Relaxed surfaces of ReSi4W7 (P4/mmm)

Miller indices refer to the conventional cell with roughly a = 3.2 Å, c = 17.2 Å. A slab's termination, or an adsorbate's site, needn't be the most stable one. Unless it was free, the lattice is the bulk crystal's, which may come from another functional.

A (001) slab (ReSi4W7), relaxed in RPBE with the first 6 atoms held:
12
Lattice="3.2046 0 0 0 3.2046 0 0 0 30.8597" pbc="T T F"
Si 1.602 1.602 6.13
Re 0 0 7.539
Si 1.602 1.602 8.761
Si 0 0 10.162
W 1.602 1.602 11.353
W 0 0 13.059
W 1.602 1.602 14.606
W 0 0 16.21
W 1.602 1.602 17.781
W 0 0 19.381
W 1.602 1.602 20.974
Si 0 0 22.177

A (001) slab (ReSi4W7), relaxed in RPBE with the first 6 atoms held:
12
Lattice="3.2046 0 0 0 3.2046 0 0 0 30.8597" pbc="T T F"
Si 0 0 6.179
W 1.602 1.602 7.381
W 0 0 8.976
W 1.602 1.602 10.567
W 0 0 12.159
W 1.602 1.602 13.75
W 0 0 15.311
W 1.602 1.602 16.981
Si 0 0 18.23
Si 1.602 1.602 19.6
Re 0 0 20.821
Si 1.602 1.602 22.241

A (001) slab with H2O added as an adsorbate (H2ORe4Si16W28), relaxed in RPBE with the first 24 atoms held:
51
Lattice="6.4092 0 0 0 6.4092 0 0 0 30.8597" pbc="T T F"
Si 0 0 6.179
Si 3.205 0 6.179
Si 0 3.205 6.179
Si 3.205 3.205 6.179
W 1.602 1.602 7.381
W 4.807 1.602 7.381
W 1.602 4.807 7.381
W 4.807 4.807 7.381
W 0 0 8.976
W 3.205 0 8.976
W 0 3.205 8.976
W 3.205 3.205 8.976
W 1.602 1.602 10.567
W 4.807 1.602 10.567
W 1.602 4.807 10.567
W 4.807 4.807 10.567
W 0 0 12.159
W 3.205 0 12.159
W 0 3.205 12.159
W 3.205 3.205 12.159
W 1.602 1.602 13.75
W 4.807 1.602 13.75
W 1.602 4.807 13.75
W 4.807 4.807 13.75
W 3.206 3.206 15.311
W 6.407 3.206 15.31
W 3.206 6.408 15.311
W 6.408 6.408 15.311
W 1.602 1.602 16.969
W 4.808 1.605 16.985
W 1.6 4.806 16.985
W 4.81 4.804 16.982
Si -0.001 3.205 18.234
Si 3.206 3.206 18.23
Si 3.207 6.407 18.229
Si 6.408 6.408 18.23
Si 1.602 1.604 19.533
Si 4.815 1.596 19.641
Si 1.608 4.797 19.642
Si 4.818 4.795 19.591
Re 0.008 0.024 20.831
Re 3.206 0 20.814
Re 3.182 3.196 20.832
Re 0.006 3.199 20.863
Si 1.596 1.608 22.065
Si 4.779 4.84 22.178
Si 4.929 1.477 22.441
Si 1.711 4.667 22.443
O 1.896 1.3 24.006
H 1.774 0.31 24.053
H 2.885 1.421 24.057

A (001) slab with H2O added as an adsorbate (H2ORe4Si16W28), relaxed in RPBE with the first 24 atoms held:
51
Lattice="6.4092 0 0 0 6.4092 0 0 0 30.8597" pbc="T T F"
Si 0 0 6.179
Si 3.205 0 6.179
Si 0 3.205 6.179
Si 3.205 3.205 6.179
W 1.602 1.602 7.381
W 4.807 1.602 7.381
W 1.602 4.807 7.381
W 4.807 4.807 7.381
W 0 0 8.976
W 3.205 0 8.976
W 0 3.205 8.976
W 3.205 3.205 8.976
W 1.602 1.602 10.567
W 4.807 1.602 10.567
W 1.602 4.807 10.567
W 4.807 4.807 10.567
W 0 0 12.159
W 3.205 0 12.159
W 0 3.205 12.159
W 3.205 3.205 12.159
W 1.602 1.602 13.75
W 4.807 1.602 13.75
W 1.602 4.807 13.75
W 4.807 4.807 13.75
W 0 0 15.312
W 3.205 0 15.312
W 0 3.205 15.312
W 3.205 3.205 15.312
W 1.602 1.603 16.98
W 4.807 1.603 16.98
W 1.602 4.807 16.979
W 4.807 4.807 16.979
Si 0 0 18.231
Si 3.205 -0.001 18.231
Si 0 3.206 18.231
Si 3.205 3.207 18.231
Si 1.603 1.603 19.603
Si 4.806 1.603 19.6
Si 1.602 4.808 19.603
Si 4.807 4.808 19.606
Re 3.205 0 20.818
Re 0 3.206 20.817
Re 3.206 3.209 20.818
Re 6.409 6.408 20.817
Si 1.6 1.603 22.241
Si 4.808 1.604 22.231
Si 1.602 4.807 22.25
Si 4.807 4.805 22.268
H 5.874 5.836 25.368
O 6.087 0.202 25.912
H 0.463 6.332 26.41

A (001) slab with NH3 added as an adsorbate (H3NRe4Si16W28), relaxed in RPBE with the first 24 atoms held:
52
Lattice="6.4092 0 0 0 6.4092 0 0 0 30.8597" pbc="T T F"
Si 0 0 6.179
Si 3.205 0 6.179
Si 0 3.205 6.179
Si 3.205 3.205 6.179
W 1.602 1.602 7.381
W 4.807 1.602 7.381
W 1.602 4.807 7.381
W 4.807 4.807 7.381
W 0 0 8.976
W 3.205 0 8.976
W 0 3.205 8.976
W 3.205 3.205 8.976
W 1.602 1.602 10.567
W 4.807 1.602 10.567
W 1.602 4.807 10.567
W 4.807 4.807 10.567
W 0 0 12.159
W 3.205 0 12.159
W 0 3.205 12.159
W 3.205 3.205 12.159
W 1.602 1.602 13.75
W 4.807 1.602 13.75
W 1.602 4.807 13.75
W 4.807 4.807 13.75
W 3.206 3.206 15.313
W 6.407 3.206 15.313
W 3.206 6.408 15.313
W 6.407 6.408 15.313
W 1.601 1.602 16.968
W 4.807 1.602 16.982
W 1.602 4.807 16.982
W 4.806 4.807 16.983
Si 3.206 3.206 18.233
Si 6.407 3.207 18.233
Si 3.206 6.407 18.233
Si 6.407 6.407 18.233
Si 1.602 1.602 19.533
Si 4.808 1.602 19.636
Si 1.6 4.807 19.636
Si 4.805 4.807 19.604
Re 0.01 0.008 20.829
Re 3.196 0.011 20.831
Re 0.01 3.196 20.829
Re 3.196 3.194 20.831
Si 1.603 1.602 22.069
Si 4.804 4.807 22.233
Si 4.79 1.602 22.409
Si 1.605 4.807 22.408
N 1.509 1.602 24.036
H 0.508 1.602 24.285
H 1.957 0.758 24.408
H 1.957 2.447 24.408

A (001) slab with NH3 added as an adsorbate (H3NRe4Si16W28), relaxed in RPBE with the first 24 atoms held:
52
Lattice="6.4092 0 0 0 6.4092 0 0 0 30.8597" pbc="T T F"
Si 1.602 1.602 6.13
Si 4.807 1.602 6.13
Si 1.602 4.807 6.13
Si 4.807 4.807 6.13
Re 0 0 7.539
Re 3.205 0 7.539
Re 0 3.205 7.539
Re 3.205 3.205 7.539
Si 1.602 1.602 8.761
Si 4.807 1.602 8.761
Si 1.602 4.807 8.761
Si 4.807 4.807 8.761
Si 0 0 10.162
Si 3.205 0 10.162
Si 0 3.205 10.162
Si 3.205 3.205 10.162
W 1.602 1.602 11.353
W 4.807 1.602 11.353
W 1.602 4.807 11.353
W 4.807 4.807 11.353
W 0 0 13.059
W 3.205 0 13.059
W 0 3.205 13.059
W 3.205 3.205 13.059
W 1.603 1.602 14.609
W 4.806 1.602 14.609
W 1.603 4.807 14.608
W 4.806 4.807 14.609
W 0 0 16.214
W 3.205 0 16.198
W 0 3.205 16.204
W 3.205 3.204 16.214
W 1.6 1.605 17.784
W 4.81 1.605 17.784
W 1.6 4.804 17.784
W 4.81 4.804 17.784
W 3.205 0 19.337
W 0 0 19.412
W 0 3.204 19.378
W 3.205 3.205 19.411
W 1.612 1.594 20.968
W 4.798 1.593 20.968
W 1.611 4.814 20.968
W 4.8 4.815 20.968
Si 3.202 6.408 22.139
Si 0 3.203 22.186
Si 6.408 0.001 22.272
Si 3.207 3.205 22.271
N 3.151 6.403 24.175
H 2.167 0.064 24.457
H 3.677 0.793 24.537
H 3.55 5.526 24.52
